Relaxed structures from a DFT study of these cases:
- an O vacancy with added NH near the interface of amorphous HfO2 on amorphous In2O3
- an O vacancy near the interface of amorphous HfO2 on amorphous In2O3

They can include metastable forms and reference structures, such as a clean host or a free molecule. Learned potentials proposed many of the starting structures, and made any amorphous part.

A periodic cell (HHf40In52NO157, charge +2), relaxed in HSE06:
251
Lattice="11 0 0 0 11 0 0 0 26.2338" pbc="T T T"
O 10.891 9.513 0.013
O 9.564 7.191 0.316
Hf 7.749 8.132 0.256
O 5.838 9.455 0.281
O 0.1 4.536 0.394
Hf 5.632 5.49 0.36
O 3.938 6.449 0.513
In 9.864 0.27 0.628
O 1.078 0.828 0.613
In 1.864 5.7 0.553
O 7.763 0.894 0.736
O 2.788 3.682 0.994
O 2.797 9.679 1.115
In 5.777 0.341 1.409
In 4.304 8.294 1.397
In 0.834 2.904 1.456
O 3.83 1.276 1.607
O 6.561 7.109 1.625
O 8.666 9.345 1.701
O 9.953 1.982 1.924
In 10.748 8.315 1.932
In 7.982 2.842 2.064
O 5.63 4.594 2.125
O 1.523 7.198 2.064
In 2.156 0.143 2.471
O 6.159 2.007 2.657
In 4.251 3.059 2.719
O 1.044 4.714 2.923
O 8.346 4.712 2.979
O 0.262 10.13 3.076
O 5.679 10.192 3.244
O 1.406 1.936 3.315
In 6.63 5.888 3.448
O 4.232 7.563 3.363
In 7.516 9.203 3.379
In 10.207 5.314 3.641
In 2.391 6.433 3.78
O 10.097 7.421 3.773
In 10.334 1.458 3.956
O 8.3 2.015 4.126
O 3.539 4.498 4.174
O 7.235 7.551 4.478
O 2.698 10.553 4.524
In 6.377 0.951 4.585
O 4.394 1.998 4.666
In 1.64 3.589 4.676
O 10.496 3.419 4.838
In 4.235 9.044 4.851
In 0.815 9.557 5.037
O 7.918 10.443 4.969
O 2.256 8.023 5.289
O 6.455 4.988 5.415
In 8.338 3.553 5.567
O 1.337 5.568 5.572
O 10.746 0.444 5.7
O 9.253 5.461 5.673
In 8.995 7.487 5.663
In 4.837 3.707 5.819
In 3.243 0.856 6.143
O 6.726 2.369 6.244
O 5.11 10.67 6.168
O 1.867 2.518 6.448
O 10.386 8.869 6.476
O 4.653 7.901 6.614
In 9.038 10.532 6.669
In 10.813 4.89 6.968
In 2.647 6.709 6.986
In 6.03 6.323 7.131
O 4.201 5.19 7.223
O 7.599 7.821 7.204
In 0.379 1.543 7.544
O 4.252 2.332 7.472
O 9.683 3.086 7.464
O 1.93 10.872 7.637
In 5.742 9.325 7.849
In 6.038 1.35 7.89
O 1.578 4.971 8.146
O 7.444 10.743 8.062
O 10.109 6.384 8.277
O 10.182 0.055 8.402
In 2.996 3.586 8.53
O 7.291 5.135 8.615
O 1.732 7.646 8.597
In 0.428 9.242 8.598
O 4.76 10.935 9.016
In 8.328 7.11 9.059
O 5.865 7.656 9.104
In 8.739 3.505 9.342
O 1.562 2.127 9.387
In 2.721 0.298 9.607
O 6.632 2.366 9.623
In 0.691 6.033 9.692
O 9.601 8.806 9.692
In 8.682 10.772 9.968
O 10.448 4.364 10.082
O 4.064 4.23 10.158
In 6.059 4.461 10.183
O 1.437 9.911 10.449
O 9.355 1.79 10.588
O 6.777 10.032 10.832
In 5.655 0.798 10.866
In 0.417 2.851 11.083
O 7.909 7.222 11.143
In 5.843 7.998 11.122
O 3.677 1.024 11.349
O 7.828 4.243 11.314
O 0.444 7.143 11.436
O 1.661 4.747 11.528
O 5.716 5.855 11.781
In 9.637 8.227 11.806
O 3.724 7.504 11.913
In 3.639 5.28 11.98
In 1.924 8.602 11.962
O 9.108 10.284 12.041
In 8.352 2.567 12.36
O 6.753 1.244 12.547
O 0.991 1.544 12.738
In 7.584 5.777 12.836
O 10.259 3.613 12.857
In 0.131 5.484 12.864
In 3.11 1.978 13.09
O 5.948 8.773 13.118
O 4.408 3.558 13.157
O 0.137 8.959 13.335
In 7.303 10.357 13.256
In 10.547 10.944 13.343
O 9.387 6.735 13.375
O 2.958 9.166 13.687
O 9.244 1.551 13.986
O 3.783 5.907 14.146
Hf 4.458 7.918 14.097
O 7.235 3.813 14.205
O 1.567 3.873 14.226
Hf 0.117 2.6 14.589
O 6.369 6.434 14.585
O 3.66 0.906 14.732
O 0.642 6.347 14.693
O 8.728 9.387 14.674
Hf 5.261 4.302 14.835
Hf 10.38 7.989 15.136
O 6.94 0.417 15.214
O 0.499 0.503 15.151
In 2.24 10.361 15.218
Hf 7.929 2.315 15.549
Hf 2.236 5.37 15.465
O 9.712 3.647 15.623
O 4.829 9.294 15.661
O 1.177 8.599 15.828
O 3.549 3.842 15.96
O 5.916 2.692 16.197
O 9.116 6.463 16.191
Hf 4.963 0.462 16.292
Hf 7.143 6.767 16.449
O 3.378 7.056 16.375
Hf 8.178 10.249 16.513
O 9.234 0.975 16.56
O 0.937 2.467 16.597
N 3.796 9.705 16.62
O 5.637 5.367 16.723
H 4.066 6.603 16.891
O 9.884 9.11 16.913
O 7.11 8.571 17.095
Hf 9.427 4.717 17.28
Hf 0.104 0.88 17.438
O 8.065 3.235 17.438
O 1.667 5.027 17.357
Hf 2.204 8.399 17.557
O 3.639 1.193 17.695
Hf 2.619 3.104 17.68
O 6.354 10.924 17.692
O 1.435 10.407 17.753
Hf 6.271 3.987 17.984
O 0.489 7.343 18.103
O 7.672 5.607 18.18
O 4.442 3.482 18.55
O 8.579 10.306 18.7
O 10.594 4.455 18.829
Hf 10.012 8.634 18.926
O 1.483 1.679 19.006
Hf 6.654 9.458 19.043
O 10.065 1.611 19.056
O 5.681 7.66 19.118
O 2.98 6.748 19.21
Hf 1.202 5.821 19.35
Hf 2.854 0.153 19.369
O 8.289 7.866 19.49
O 2.515 9.143 19.503
O 2.206 3.932 19.627
O 6.147 4.461 20.093
O 4.858 10.098 20.082
Hf 0.242 2.956 20.178
Hf 7.038 6.464 20.279
O 10.559 9.989 20.275
Hf 8.944 0.57 20.389
Hf 4.029 8 20.393
Hf 4.196 3.542 20.536
O 0.08 7.41 20.533
O 3.897 1.543 20.608
O 7.201 1.755 20.584
O 7.263 10.189 20.981
O 8.521 5.171 21.116
O 0.362 4.894 21.209
O 9.585 2.485 21.346
O 1.891 10.843 21.334
Hf 5.686 0.618 21.529
O 5.451 6.961 21.475
Hf 0.9 9.091 21.691
Hf 7.493 3.493 21.755
O 3.289 4.675 21.92
O 1.146 2.46 22
Hf 9.935 6.432 22.026
O 7.906 7.472 22.037
O 2.712 7.996 21.967
O 5.421 2.793 22.156
O 9.337 0.128 22.353
O 10.056 8.507 22.681
O 4.261 10.964 22.769
Hf 2.456 1.047 22.921
Hf 8.114 9.548 22.877
Hf 1.406 4.403 23.016
O 6.464 4.887 22.976
O 0.743 6.454 23.147
Hf 10.225 1.79 23.296
O 6.797 0.325 23.443
Hf 6.431 6.878 23.394
O 8.197 2.817 23.492
Hf 4.493 4.396 23.585
O 6.196 8.891 23.576
O 3.035 2.842 23.819
O 1.195 9.077 23.795
O 0.81 0.652 23.934
O 4.553 6.442 23.913
O 10.782 3.669 23.959
O 9.357 6.248 24.017
Hf 2.631 7.319 23.97
O 2.555 5.23 24.48
Hf 5.052 10.312 24.547
Hf 10.508 7.929 24.737
O 8.581 8.996 24.8
O 3.17 0.454 24.922
O 3.549 8.93 24.88
O 9.354 1.133 25.01
Hf 7.45 1.813 25.101
In 9.499 4.696 25.384
O 6.894 6.578 25.386
O 5.098 3.889 25.461
O 5.536 1.116 25.584
O 1.314 7.369 25.583
Hf 1.805 10.11 25.583
In 3.631 2.27 25.893
O 7.915 3.591 26.198

A periodic cell (HHf40In52NO157, charge +1, net moment 1 μB), relaxed in HSE06:
251
Lattice="11 0 0 0 11 0 0 0 26.2338" pbc="T T T"
O 10.869 9.513 0.05
Hf 5.525 5.546 0.345
O 9.501 7.18 0.307
Hf 7.699 8.152 0.258
O 5.8 9.488 0.29
O 10.979 4.552 0.428
O 3.828 6.497 0.541
In 9.822 0.251 0.639
O 1.053 0.859 0.585
O 7.735 0.867 0.744
In 1.758 5.699 0.65
O 2.708 3.692 1.003
O 2.754 9.715 1.138
In 5.732 0.372 1.404
In 0.762 2.904 1.427
In 4.266 8.333 1.413
O 3.784 1.304 1.613
O 6.468 7.184 1.653
O 8.642 9.338 1.715
O 9.909 1.97 1.919
In 10.701 8.346 1.938
In 7.953 2.868 2.042
O 5.563 4.647 2.112
O 1.468 7.252 2.118
In 2.119 0.175 2.478
O 6.122 2.05 2.636
In 4.206 3.096 2.7
O 1.013 4.758 2.908
O 8.289 4.725 3.008
O 0.212 10.18 3.097
O 5.641 10.221 3.238
O 1.359 1.963 3.305
In 6.569 5.922 3.439
O 4.185 7.591 3.383
In 7.463 9.208 3.371
In 10.166 5.331 3.628
In 2.353 6.469 3.812
O 10.044 7.433 3.77
In 10.292 1.451 3.945
O 8.265 2.026 4.105
O 3.495 4.524 4.173
O 7.192 7.569 4.492
O 2.667 10.571 4.519
In 6.349 0.973 4.558
O 4.355 2.023 4.641
In 1.595 3.611 4.664
O 10.455 3.433 4.799
In 4.209 9.069 4.863
O 7.905 10.461 4.941
In 0.792 9.586 5.049
O 2.223 8.05 5.326
O 6.418 5.015 5.404
In 8.303 3.58 5.53
O 1.299 5.58 5.581
O 10.718 0.465 5.703
O 9.232 5.473 5.689
In 8.966 7.5 5.653
In 4.807 3.728 5.799
In 3.218 0.88 6.121
O 5.096 10.7 6.142
O 6.691 2.401 6.208
O 1.832 2.543 6.448
O 10.362 8.88 6.472
O 4.643 7.921 6.603
In 9.014 10.542 6.653
In 10.781 4.894 6.994
In 2.623 6.718 7.005
In 6.006 6.331 7.134
O 4.174 5.198 7.216
O 7.595 7.829 7.215
O 4.231 2.333 7.441
O 9.659 3.07 7.443
In 0.347 1.544 7.543
O 1.902 10.874 7.6
In 6.014 1.335 7.829
In 5.754 9.32 7.848
O 7.426 10.751 8.013
O 1.562 4.989 8.148
O 10.141 6.43 8.275
O 10.158 0.046 8.404
In 2.944 3.561 8.488
O 7.292 5.118 8.583
O 1.737 7.655 8.628
In 0.399 9.221 8.59
In 8.344 7.084 9.043
O 4.732 10.921 8.954
O 5.804 7.608 9.055
In 8.706 3.421 9.338
O 1.53 2.113 9.377
In 2.697 0.283 9.561
O 6.649 2.327 9.565
In 0.685 6.019 9.725
O 9.61 8.799 9.713
O 10.418 4.335 9.994
In 8.682 10.748 9.987
O 4.045 4.117 10.122
In 6.038 4.411 10.115
O 1.408 9.923 10.443
O 9.352 1.752 10.636
O 6.785 9.954 10.654
In 5.677 0.708 10.797
In 0.376 2.88 11.082
O 7.929 7.203 11.105
In 5.826 7.953 11.062
O 3.699 0.937 11.29
O 7.795 4.17 11.292
O 1.63 4.729 11.495
O 0.456 7.13 11.466
O 5.701 5.834 11.644
In 9.65 8.221 11.821
In 3.634 5.23 11.902
O 3.651 7.419 11.876
In 1.921 8.602 11.937
O 9.057 10.257 12.108
In 8.299 2.525 12.422
O 6.756 1.117 12.483
O 1.04 1.604 12.729
In 7.626 5.761 12.708
O 10.232 3.636 12.853
In 3.167 1.973 12.965
In 0.19 5.492 12.971
O 5.891 8.716 13.003
O 4.451 3.533 13.064
In 10.583 0.002 13.307
O 0.128 9.009 13.324
In 7.25 10.265 13.324
O 9.419 6.718 13.353
O 3.04 9.191 13.625
O 9.298 1.548 14.03
O 3.832 5.802 14.055
Hf 4.388 7.771 14.054
O 7.229 3.563 14.172
O 1.482 4.057 14.252
O 6.452 6.154 14.412
O 3.786 0.965 14.628
Hf 0.137 2.672 14.605
Hf 5.312 4.281 14.768
O 0.677 6.467 14.791
O 8.608 9.242 14.772
O 0.577 0.585 15.127
In 2.333 10.459 15.073
O 6.955 0.403 15.196
Hf 10.374 8.035 15.175
Hf 2.342 5.51 15.527
Hf 7.981 2.276 15.615
O 5.664 8.384 15.577
O 9.691 3.657 15.675
O 1.083 8.91 15.806
O 3.558 3.85 15.926
O 3.238 7.322 16.006
O 5.92 2.694 16.242
O 9.045 6.518 16.164
Hf 5.004 0.762 16.285
Hf 7.026 6.901 16.326
H 5.169 8.847 16.284
O 9.241 0.899 16.625
O 0.935 2.515 16.6
O 5.669 5.39 16.625
N 3.789 9.94 16.608
Hf 8.161 10.172 16.584
O 9.876 9.088 16.996
Hf 9.347 4.814 17.283
O 1.809 5.116 17.417
Hf 2.291 8.517 17.37
Hf 0.139 0.888 17.469
O 8.024 3.304 17.48
O 7.258 8.52 17.481
O 6.393 0.004 17.577
O 3.622 1.227 17.66
Hf 2.587 3.166 17.678
Hf 6.233 4.081 17.991
O 1.326 10.349 18.039
O 0.686 7.425 18.142
O 7.576 5.732 18.187
O 4.418 3.492 18.56
O 10.603 4.503 18.758
O 8.55 10.243 18.855
O 1.485 1.709 18.967
Hf 10.181 8.665 19.002
O 10.064 1.592 19.07
Hf 6.548 9.725 19.118
O 3.072 9.024 19.284
Hf 2.892 0.136 19.41
Hf 1.226 5.843 19.383
O 5.798 7.915 19.482
O 3.16 6.294 19.612
O 2.131 3.912 19.654
O 8.975 7.355 19.835
O 4.932 10.726 19.919
O 6.149 4.517 20.071
Hf 0.219 2.978 20.15
Hf 7.121 6.464 20.236
O 10.543 10.029 20.42
Hf 8.942 0.59 20.46
Hf 4.106 3.694 20.538
O 7.212 1.818 20.622
O 0.422 7.541 20.617
Hf 4.003 7.703 20.575
O 3.675 1.722 20.785
O 7.184 10.268 21.055
O 0.279 4.968 21.168
O 8.44 5.185 21.264
O 1.972 10.767 21.26
O 9.589 2.5 21.357
Hf 5.62 0.801 21.534
O 5.474 6.66 21.551
Hf 7.456 3.526 21.835
Hf 0.874 9.145 21.842
Hf 9.877 6.59 21.876
O 1.096 2.512 21.996
O 3.202 4.73 21.987
O 7.811 7.599 22.03
O 5.381 2.886 22.132
O 2.754 8.075 22.112
O 9.268 0.168 22.42
O 10.004 8.558 22.697
Hf 2.491 1.114 22.834
O 4.268 10.974 22.756
Hf 8.022 9.588 22.921
Hf 1.317 4.487 23.01
O 6.466 4.806 23.203
O 0.654 6.502 23.171
Hf 10.233 1.808 23.295
Hf 6.473 6.824 23.41
O 6.777 0.326 23.543
O 8.206 2.784 23.513
Hf 4.437 4.425 23.631
O 6.136 8.856 23.636
O 0.821 0.599 23.792
O 3.023 2.844 23.834
O 9.24 6.28 23.928
O 1.141 9.04 23.908
O 10.76 3.679 23.997
O 4.562 6.453 24.024
Hf 2.607 7.319 24.082
O 2.498 5.239 24.485
Hf 5.02 10.328 24.559
Hf 10.45 7.889 24.74
O 8.548 9.017 24.831
O 3.14 0.473 24.887
O 9.383 1.147 25.037
O 3.502 8.949 24.958
Hf 7.45 1.776 25.113
In 9.419 4.73 25.335
O 6.879 6.575 25.441
O 4.986 3.92 25.525
O 5.495 1.149 25.605
O 1.226 7.3 25.632
Hf 1.774 10.157 25.592
In 3.573 2.278 25.895
O 7.886 3.574 26.193

A periodic cell (HHf40In52NO157, charge +1, net moment 1 μB), relaxed in HSE06:
251
Lattice="11 0 0 0 11 0 0 0 26.2338" pbc="T T T"
O 10.863 9.509 0.048
O 9.496 7.173 0.305
Hf 7.694 8.143 0.262
O 5.785 9.476 0.297
O 10.98 4.548 0.431
Hf 5.543 5.53 0.358
O 3.843 6.477 0.535
In 9.814 0.246 0.642
O 1.044 0.858 0.584
In 1.765 5.691 0.635
O 7.728 0.863 0.743
O 2.707 3.686 1
O 2.742 9.718 1.128
In 5.727 0.362 1.41
In 0.76 2.9 1.431
In 4.238 8.322 1.399
O 3.781 1.299 1.616
O 6.486 7.154 1.648
O 8.641 9.335 1.712
O 9.904 1.964 1.923
In 10.709 8.339 1.935
In 7.95 2.865 2.05
O 5.57 4.63 2.124
O 1.484 7.247 2.103
In 2.115 0.172 2.478
O 6.123 2.038 2.64
In 4.207 3.087 2.708
O 1.021 4.756 2.911
O 8.3 4.727 2.994
O 0.217 10.169 3.095
O 1.358 1.961 3.305
O 5.644 10.219 3.25
In 6.583 5.915 3.442
O 4.187 7.592 3.37
In 7.47 9.212 3.375
In 10.172 5.323 3.63
In 2.357 6.463 3.806
O 10.059 7.426 3.765
In 10.29 1.45 3.95
O 8.264 2.034 4.113
O 3.499 4.521 4.176
O 7.205 7.566 4.486
O 2.672 10.571 4.521
In 6.353 0.974 4.566
O 4.359 2.023 4.648
In 1.598 3.608 4.669
O 10.459 3.429 4.799
In 4.217 9.069 4.855
O 7.919 10.466 4.938
In 0.801 9.583 5.049
O 2.234 8.045 5.318
O 6.428 5.014 5.405
In 8.313 3.577 5.549
O 1.305 5.578 5.585
In 8.981 7.498 5.647
O 10.726 0.463 5.704
O 9.242 5.471 5.691
In 4.812 3.729 5.805
In 3.223 0.877 6.129
O 5.103 10.703 6.145
O 6.694 2.403 6.216
O 1.837 2.539 6.452
O 10.374 8.878 6.469
O 4.655 7.926 6.598
In 9.024 10.535 6.654
In 10.79 4.901 7.004
In 2.633 6.718 7.002
In 6.02 6.336 7.129
O 4.186 5.203 7.22
O 7.613 7.833 7.204
O 4.234 2.337 7.446
O 9.667 3.073 7.445
In 0.354 1.544 7.547
O 1.907 10.873 7.612
In 6.017 1.337 7.836
In 5.762 9.324 7.847
O 7.432 10.754 8.007
O 1.575 4.992 8.155
O 10.148 6.433 8.285
O 10.165 0.048 8.405
In 2.952 3.562 8.5
O 7.303 5.114 8.578
O 1.746 7.657 8.621
In 0.415 9.227 8.6
In 8.345 7.093 9.043
O 5.84 7.606 9.043
O 4.731 10.925 8.958
In 8.719 3.429 9.341
O 1.539 2.111 9.387
In 2.701 0.28 9.579
O 6.654 2.324 9.572
In 0.701 6.029 9.731
O 9.623 8.804 9.711
O 10.436 4.339 9.99
In 8.684 10.75 9.982
O 4.053 4.106 10.137
In 6.045 4.407 10.109
O 1.425 9.913 10.466
O 9.361 1.755 10.638
O 6.789 9.959 10.64
In 5.679 0.707 10.801
In 0.384 2.889 11.087
O 7.942 7.213 11.105
In 5.804 7.945 11.053
O 3.703 0.919 11.32
O 7.812 4.175 11.283
O 1.643 4.731 11.505
O 0.48 7.135 11.478
O 5.719 5.82 11.641
O 3.688 7.421 11.775
In 9.675 8.225 11.815
In 3.647 5.252 11.905
In 1.98 8.587 11.955
O 9.068 10.253 12.099
In 8.302 2.532 12.418
O 6.763 1.119 12.484
O 1.039 1.605 12.736
In 7.643 5.773 12.694
O 10.235 3.646 12.854
In 3.155 1.977 12.978
In 0.202 5.498 12.979
O 5.934 8.715 12.986
O 4.439 3.526 13.081
In 10.577 0.008 13.296
O 0.167 9.026 13.338
In 7.265 10.268 13.314
O 9.432 6.74 13.36
O 3.115 9.121 13.668
O 9.302 1.557 14.027
O 3.847 5.819 14.074
O 7.225 3.563 14.165
Hf 4.549 7.76 14.154
O 1.483 4.05 14.252
O 6.447 6.137 14.385
Hf 0.136 2.673 14.611
O 3.717 0.919 14.66
Hf 5.317 4.297 14.761
O 0.68 6.476 14.799
O 8.626 9.268 14.761
In 2.288 10.407 15.012
O 0.562 0.568 15.128
O 6.946 0.431 15.191
Hf 10.368 8.041 15.179
Hf 2.344 5.509 15.534
Hf 7.991 2.292 15.609
O 5.72 8.34 15.624
O 9.693 3.672 15.674
O 1.114 8.902 15.819
O 3.555 3.841 15.932
O 3.224 7.266 16.117
O 5.918 2.699 16.242
O 9.047 6.557 16.172
Hf 5.009 0.823 16.258
Hf 6.98 6.948 16.328
O 9.213 0.907 16.628
O 0.925 2.49 16.6
O 5.67 5.388 16.62
H 4.637 9.212 16.618
N 3.837 9.876 16.563
Hf 8.131 10.174 16.567
O 9.912 9.178 16.982
Hf 9.332 4.842 17.276
O 1.76 5.089 17.41
Hf 2.231 8.448 17.414
Hf 0.123 0.86 17.463
O 8.013 3.321 17.467
O 7.381 8.505 17.549
O 6.305 10.92 17.542
O 3.637 1.22 17.66
Hf 2.572 3.165 17.675
Hf 6.228 4.095 17.998
O 1.35 10.35 18.031
O 0.612 7.41 18.127
O 7.567 5.729 18.216
O 4.406 3.501 18.562
O 10.57 4.499 18.763
O 8.53 10.295 18.852
O 1.482 1.709 18.962
Hf 10.115 8.676 18.987
O 10.064 1.584 19.072
Hf 6.556 9.713 19.126
O 3.138 9.057 19.213
Hf 2.893 0.152 19.405
Hf 1.185 5.83 19.384
O 3.1 6.362 19.547
O 5.793 7.909 19.461
O 2.12 3.92 19.656
O 8.954 7.358 19.861
O 4.94 10.731 19.931
Hf 0.208 2.971 20.144
O 6.133 4.51 20.084
Hf 7.107 6.457 20.237
O 10.519 10.021 20.405
Hf 8.933 0.601 20.468
Hf 4.1 3.674 20.541
O 7.202 1.819 20.625
O 0.402 7.541 20.603
Hf 3.991 7.714 20.55
O 3.66 1.716 20.793
O 7.186 10.264 21.065
O 0.263 4.962 21.167
O 1.958 10.758 21.247
O 8.43 5.182 21.268
O 9.581 2.5 21.36
Hf 5.623 0.79 21.549
O 5.446 6.673 21.531
Hf 7.442 3.528 21.84
Hf 0.851 9.142 21.83
Hf 9.864 6.587 21.876
O 1.087 2.508 21.99
O 3.197 4.737 21.971
O 7.792 7.593 22.044
O 5.371 2.877 22.141
O 2.739 8.091 22.081
O 9.268 0.164 22.426
O 9.988 8.554 22.694
Hf 2.483 1.11 22.828
O 4.256 10.968 22.759
Hf 8.017 9.584 22.926
Hf 1.31 4.482 23.002
O 0.665 6.506 23.148
O 6.444 4.817 23.19
Hf 10.226 1.808 23.3
Hf 6.434 6.835 23.405
O 6.768 0.331 23.542
O 8.196 2.79 23.518
Hf 4.42 4.427 23.63
O 6.124 8.865 23.637
O 0.815 0.601 23.794
O 3.01 2.845 23.823
O 9.26 6.273 23.933
O 1.127 9.043 23.898
O 10.757 3.679 23.997
O 4.528 6.463 23.992
Hf 2.585 7.322 24.058
O 2.485 5.237 24.481
Hf 5.006 10.328 24.564
Hf 10.442 7.889 24.739
O 8.542 9.016 24.835
O 3.133 0.479 24.886
O 3.485 8.95 24.948
O 9.375 1.151 25.042
Hf 7.441 1.779 25.117
In 9.419 4.729 25.342
O 6.863 6.578 25.425
O 4.984 3.918 25.518
O 5.488 1.144 25.61
O 1.219 7.294 25.622
Hf 1.761 10.163 25.583
In 3.57 2.277 25.895
O 7.873 3.581 26.198

A periodic cell (HHf40In52NO157), relaxed in HSE06:
251
Lattice="11 0 0 0 11 0 0 0 26.2338" pbc="T T T"
O 7.862 3.65 0.012
O 10.876 9.505 0.05
Hf 7.726 8.134 0.249
Hf 5.599 5.482 0.349
O 9.526 7.125 0.282
O 5.838 9.478 0.294
O 0.036 4.553 0.408
O 3.905 6.452 0.543
O 1.089 0.835 0.604
In 1.824 5.689 0.565
In 9.87 0.261 0.654
O 7.763 0.871 0.801
O 2.735 3.67 1.022
O 2.794 9.671 1.163
In 5.741 0.357 1.423
In 4.324 8.292 1.406
In 0.784 2.919 1.463
O 3.789 1.275 1.637
O 6.518 7.155 1.657
O 8.679 9.304 1.706
O 9.937 1.981 1.939
In 10.735 8.307 1.925
In 7.96 2.862 2.066
O 5.597 4.615 2.135
O 1.489 7.182 2.095
In 2.137 0.152 2.489
O 6.127 2.028 2.662
In 4.215 3.078 2.709
O 1.007 4.702 2.93
O 8.299 4.702 3.075
O 0.249 10.13 3.085
O 5.659 10.186 3.242
O 1.371 1.935 3.333
O 4.227 7.553 3.379
In 7.499 9.194 3.36
In 6.568 5.923 3.456
In 10.188 5.32 3.663
In 2.381 6.433 3.795
O 10.066 7.42 3.77
In 10.304 1.453 3.965
O 8.276 2.009 4.114
O 3.502 4.518 4.175
O 7.215 7.568 4.497
O 2.69 10.545 4.529
In 6.357 0.952 4.571
O 4.346 2.02 4.648
In 1.608 3.59 4.686
O 10.462 3.417 4.84
In 4.241 9.051 4.851
O 7.938 10.45 4.922
In 0.814 9.556 5.044
O 2.248 8.017 5.301
O 6.417 5.023 5.414
In 8.298 3.586 5.515
O 1.293 5.563 5.581
O 10.743 0.441 5.699
O 9.24 5.467 5.711
In 8.982 7.491 5.66
In 4.814 3.723 5.805
In 3.231 0.861 6.131
O 5.125 10.713 6.129
O 6.689 2.41 6.197
O 1.841 2.526 6.468
O 10.385 8.862 6.468
O 4.669 7.938 6.595
In 9.037 10.525 6.643
In 10.783 4.865 7.013
In 2.622 6.701 6.994
In 6.007 6.334 7.143
O 4.174 5.199 7.21
O 7.617 7.828 7.225
O 4.241 2.334 7.44
O 9.663 3.041 7.452
In 0.352 1.525 7.552
O 1.911 10.859 7.602
In 6.021 1.329 7.816
In 5.786 9.316 7.87
O 7.442 10.761 7.971
O 1.57 4.974 8.15
O 10.163 6.421 8.28
O 10.17 0.022 8.403
In 2.941 3.539 8.494
O 7.3 5.097 8.574
O 1.75 7.639 8.617
In 0.412 9.201 8.602
O 4.718 10.919 8.926
In 8.363 7.06 9.043
O 5.788 7.568 9.026
In 8.709 3.395 9.342
O 1.532 2.092 9.386
In 2.695 0.263 9.572
O 6.65 2.303 9.558
In 0.706 6.005 9.737
O 9.625 8.784 9.714
O 10.426 4.317 9.976
In 8.69 10.73 9.985
O 4.039 4.094 10.124
In 6.032 4.381 10.097
O 1.419 9.897 10.452
O 6.778 9.915 10.511
O 9.355 1.73 10.635
In 5.68 0.658 10.777
In 5.798 7.921 11.03
In 0.373 2.872 11.09
O 7.932 7.191 11.087
O 3.708 0.899 11.3
O 7.795 4.137 11.276
O 1.628 4.724 11.489
O 0.468 7.125 11.471
O 5.707 5.805 11.611
O 3.673 7.412 11.786
In 9.655 8.213 11.821
In 3.635 5.24 11.9
In 1.955 8.583 11.961
O 9.038 10.239 12.112
In 8.288 2.497 12.425
O 6.762 1.067 12.453
O 1.037 1.597 12.729
In 7.632 5.741 12.671
O 10.215 3.628 12.84
O 5.907 8.737 12.93
In 3.164 1.946 12.969
In 0.185 5.485 12.977
O 4.42 3.526 13.057
O 9.413 6.709 13.338
O 0.133 9.005 13.325
In 10.573 10.988 13.327
In 7.247 10.255 13.373
O 3.084 9.15 13.643
O 9.291 1.535 14.034
O 3.832 5.819 14.055
Hf 4.507 7.773 14.108
O 7.195 3.506 14.151
O 1.447 4.067 14.248
O 6.448 6.095 14.35
Hf 0.117 2.674 14.607
O 3.775 0.966 14.655
Hf 5.293 4.268 14.758
O 0.667 6.48 14.787
O 8.623 9.262 14.777
O 0.594 0.582 15.136
In 2.36 10.424 15.076
O 6.931 0.41 15.209
Hf 10.367 8.038 15.189
Hf 2.337 5.529 15.526
O 5.736 8.351 15.524
Hf 7.948 2.281 15.626
O 9.658 3.675 15.654
O 1.081 8.906 15.807
O 3.521 3.86 15.912
O 3.235 7.285 16.075
O 9.034 6.559 16.153
Hf 4.949 0.752 16.346
O 5.896 2.71 16.262
Hf 6.963 6.965 16.268
H 4.464 9.267 16.374
O 9.209 0.905 16.631
O 0.879 2.539 16.605
O 5.664 5.415 16.586
Hf 8.134 10.172 16.588
N 3.771 9.968 16.683
O 9.882 9.137 17.008
Hf 9.323 4.851 17.262
O 1.771 5.151 17.42
Hf 2.288 8.518 17.366
Hf 0.097 0.9 17.466
O 8.011 3.33 17.469
O 7.295 8.525 17.531
O 6.394 0.019 17.593
O 3.607 1.372 17.691
Hf 2.547 3.193 17.675
Hf 6.215 4.122 17.968
O 1.294 10.363 18.032
O 7.566 5.749 18.19
O 0.665 7.445 18.152
O 4.355 3.683 18.523
O 10.563 4.536 18.766
O 8.542 10.257 18.895
O 1.429 1.712 18.963
Hf 10.179 8.697 19.006
O 10.015 1.614 19.077
Hf 6.547 9.722 19.118
Hf 2.849 0.138 19.308
O 2.997 8.964 19.319
Hf 1.192 5.856 19.383
O 5.777 7.927 19.505
O 2.061 3.919 19.655
O 3.172 6.187 19.701
O 8.999 7.357 19.847
O 4.867 10.731 19.809
O 6.147 4.544 20.047
Hf 0.176 2.995 20.149
Hf 7.128 6.468 20.206
O 10.561 10.065 20.425
Hf 8.9 0.617 20.478
Hf 4.05 3.865 20.494
O 3.676 1.816 20.638
O 7.179 1.869 20.606
O 0.437 7.562 20.632
Hf 3.991 7.679 20.576
O 7.107 10.343 21.076
O 0.244 4.995 21.185
Hf 5.472 0.935 21.307
O 8.411 5.205 21.286
O 2.04 10.796 21.252
O 9.557 2.525 21.371
O 5.47 6.607 21.537
Hf 0.891 9.181 21.825
Hf 7.419 3.555 21.852
Hf 9.862 6.621 21.87
O 1.079 2.539 22.003
O 3.132 4.764 22.036
O 7.799 7.621 22.016
O 5.31 2.985 22.066
O 2.775 8.102 22.116
O 9.241 0.186 22.426
O 10.016 8.584 22.69
O 4.404 0.16 22.774
Hf 2.467 1.136 22.839
Hf 8.002 9.607 22.944
Hf 1.275 4.512 23.033
O 0.652 6.53 23.2
Hf 10.208 1.83 23.307
O 6.463 4.794 23.254
Hf 6.465 6.824 23.386
O 8.125 2.717 23.504
Hf 4.421 4.419 23.631
O 6.09 8.84 23.591
O 0.799 0.617 23.757
O 6.95 0.173 23.891
O 3 2.848 23.861
O 9.243 6.295 23.914
O 1.166 9.067 23.89
O 10.695 3.713 23.993
O 4.544 6.445 23.985
Hf 2.629 7.334 24.063
O 2.462 5.252 24.537
Hf 5.065 10.344 24.564
Hf 10.473 7.894 24.71
O 8.571 8.968 24.822
O 3.13 0.436 24.869
O 3.543 8.935 24.959
O 9.434 1.234 25.1
Hf 7.46 1.756 25.164
In 9.418 4.797 25.394
O 6.876 6.584 25.425
O 4.97 3.909 25.522
O 1.278 7.381 25.643
Hf 1.812 10.093 25.626
O 5.472 1.179 25.656
In 3.561 2.245 25.905
